Relaxed structures: Pm-3m MgAg(110) on P42/mnm ZnF2(110)

4 cells of MgAg(110) on 3 of ZnF2(110), with [001] along [1-10]; the film is strained by +1.1% and +0.8% in the plane and −0.4% along its normal. The learned potential PET-MAD placed the film on the substrate, for up to three pairs of terminations. DFT then relaxed up to 6 Å on each side of the interface, with the rest of the substrate held and the rest of the film rigid, and the same atoms of each slab alone.

The interface (20 Ag, 72 F, 20 Mg and 36 Zn atoms), relaxed in r2SCAN+rVV10:
148
Lattice="0 6.6227 0 -9.3961 0 0 0 0 44.8" pbc="T T F"
F -9.395 6.622 7.251
F -6.263 6.622 7.251
F -3.131 6.622 7.251
Zn -7.828 0.003 8.388
Zn -4.696 0.003 8.388
Zn -1.564 0.003 8.388
F -7.826 2.089 8.407
F -4.694 2.089 8.407
F -1.562 2.089 8.407
F -7.828 4.542 8.419
F -4.696 4.542 8.419
F -1.564 4.542 8.419
Zn -9.392 3.315 8.622
Zn -6.26 3.315 8.622
Zn -3.128 3.315 8.622
F -6.264 0.009 9.823
F -3.132 0.009 9.823
F 0 0.009 9.823
F -6.263 3.308 10.587
F -3.131 3.308 10.587
F 0.001 3.308 10.587
Zn -9.395 -0.001 11.819
Zn -6.263 -0.001 11.819
Zn -3.131 -0.001 11.819
F -7.828 1.308 11.867
F -4.696 1.308 11.867
F -1.564 1.308 11.867
Zn -7.829 3.31 11.9
Zn -4.697 3.31 11.9
Zn -1.565 3.31 11.9
F -7.828 5.313 11.864
F -4.696 5.313 11.864
F -1.564 5.313 11.864
F -6.264 3.311 13.166
F -3.132 3.311 13.166
F 0 3.311 13.166
F -6.264 0 13.866
F -3.132 0 13.866
F 0 0 13.866
Zn -7.83 0 15.172
Zn -4.698 0 15.172
Zn -1.566 0 15.172
F -7.83 2.005 15.172
F -4.698 2.005 15.172
F -1.566 2.005 15.172
Zn -6.264 3.311 15.172
Zn -3.132 3.311 15.172
Zn 0 3.311 15.172
F -7.83 4.617 15.172
F -4.698 4.617 15.172
F -1.566 4.617 15.172
F -6.264 0 16.478
F -3.132 0 16.478
F 0 0 16.478
F -6.264 3.311 17.177
F -3.132 3.311 17.177
F 0 3.311 17.177
Zn -6.264 0 18.483
Zn -3.132 0 18.483
Zn 0 0 18.483
F -7.83 1.306 18.483
F -4.698 1.306 18.483
F -1.566 1.306 18.483
Zn -7.83 3.311 18.483
Zn -4.698 3.311 18.483
Zn -1.566 3.311 18.483
F -7.83 5.317 18.483
F -4.698 5.317 18.483
F -1.566 5.317 18.483
F -6.264 3.311 19.789
F -3.132 3.311 19.789
F 0 3.311 19.789
F -6.264 0 20.488
F -3.132 0 20.488
F 0 0 20.488
F -7.857 2.032 21.74
F -4.669 2.032 21.74
Zn -7.787 0.017 21.849
Zn -4.74 0.017 21.849
Zn -1.566 0.032 21.756
F -1.565 2.037 21.759
Zn -6.263 3.299 21.768
Zn -3.126 3.324 21.792
Zn -0.005 3.325 21.792
F -7.837 4.616 21.871
F -4.69 4.616 21.871
F -1.565 4.639 21.88
F -6.263 0.122 23.089
F -3.121 0.119 23.108
F -0.009 0.118 23.108
F -6.261 3.056 23.76
F -3.109 3.164 23.84
F -0.018 3.166 23.84
Zn -7.836 3.239 25.012
Zn -4.686 3.24 25.013
F -7.829 5.324 24.956
F -4.696 5.326 24.953
F -1.563 5.307 24.979
Zn -3.122 6.572 25.071
Zn -0.005 6.574 25.072
F -1.564 1.307 25.239
Zn -1.563 3.303 25.212
F -8.214 1.351 25.892
F -4.305 1.353 25.892
Zn -6.261 5.882 26.147
F -6.261 3.414 26.217
F -9.303 3.686 26.435
F -3.217 3.683 26.436
Mg -8.424 1.102 27.927
Mg -4.089 1.102 27.926
Mg -8.78 4.504 28.155
Mg -3.734 4.504 28.157
Ag -1.559 6.336 28.388
Ag -1.558 2.542 28.595
Ag -6.256 2.914 28.63
Ag -6.256 6.013 28.586
Ag -8.613 2.749 30.411
Ag -3.897 2.746 30.411
Ag -8.594 6.139 30.494
Ag -3.915 6.142 30.493
Mg -1.558 4.483 30.599
Mg -6.255 1.131 30.683
Mg -1.555 1.079 30.777
Mg -6.253 4.466 30.776
Mg -8.603 1.13 32.953
Mg -3.905 1.13 32.953
Ag -6.254 2.786 32.953
Ag -1.556 2.786 32.953
Mg -8.603 4.441 32.953
Mg -3.905 4.441 32.953
Ag -6.254 6.097 32.953
Ag -1.556 6.097 32.953
Mg -6.254 1.129 35.206
Mg -1.556 1.129 35.206
Mg -6.254 4.441 35.206
Mg -1.556 4.441 35.206
Ag -8.602 2.786 35.278
Ag -3.904 2.786 35.278
Ag -8.602 6.097 35.278
Ag -3.904 6.097 35.278
Ag -6.258 2.785 37.411
Ag -1.56 2.785 37.411
Ag -6.258 6.097 37.411
Ag -1.56 6.097 37.411
Mg -8.607 1.129 37.608
Mg -3.909 1.129 37.608
Mg -8.607 4.44 37.608
Mg -3.909 4.44 37.608

The strained slab of Pm-3m MgAg(110) alone (20 Ag and 20 Mg atoms), relaxed in r2SCAN+rVV10:
40
Lattice="0 6.6227 0 -9.3961 0 0 0 0 22.4" pbc="T T F"
Mg -8.591 1.12 6.488
Mg -3.894 1.12 6.487
Mg -8.592 4.432 6.487
Mg -3.893 4.432 6.488
Ag -6.243 2.777 6.672
Ag -1.545 2.775 6.672
Ag -6.243 6.085 6.671
Ag -1.545 6.088 6.672
Mg -6.24 1.12 8.897
Mg -1.54 1.12 8.898
Ag -8.588 2.778 8.854
Ag -3.889 2.774 8.854
Mg -6.238 4.432 8.898
Mg -1.542 4.432 8.897
Ag -8.588 6.085 8.854
Ag -3.889 6.089 8.854
Mg -8.589 1.12 11.206
Mg -3.891 1.12 11.206
Ag -6.24 2.776 11.206
Ag -1.542 2.776 11.206
Mg -8.589 4.432 11.206
Mg -3.891 4.432 11.206
Ag -6.24 6.087 11.206
Ag -1.542 6.087 11.206
Mg -6.24 1.12 13.46
Mg -1.542 1.12 13.46
Ag -8.589 2.776 13.531
Ag -3.891 2.776 13.531
Mg -6.24 4.431 13.46
Mg -1.542 4.431 13.46
Ag -8.589 6.088 13.531
Ag -3.891 6.088 13.531
Ag -6.244 2.776 15.664
Ag -1.546 2.776 15.664
Ag -6.244 6.087 15.664
Ag -1.546 6.087 15.664
Mg -8.593 1.119 15.861
Mg -3.895 1.119 15.861
Mg -8.593 4.431 15.861
Mg -3.895 4.431 15.861
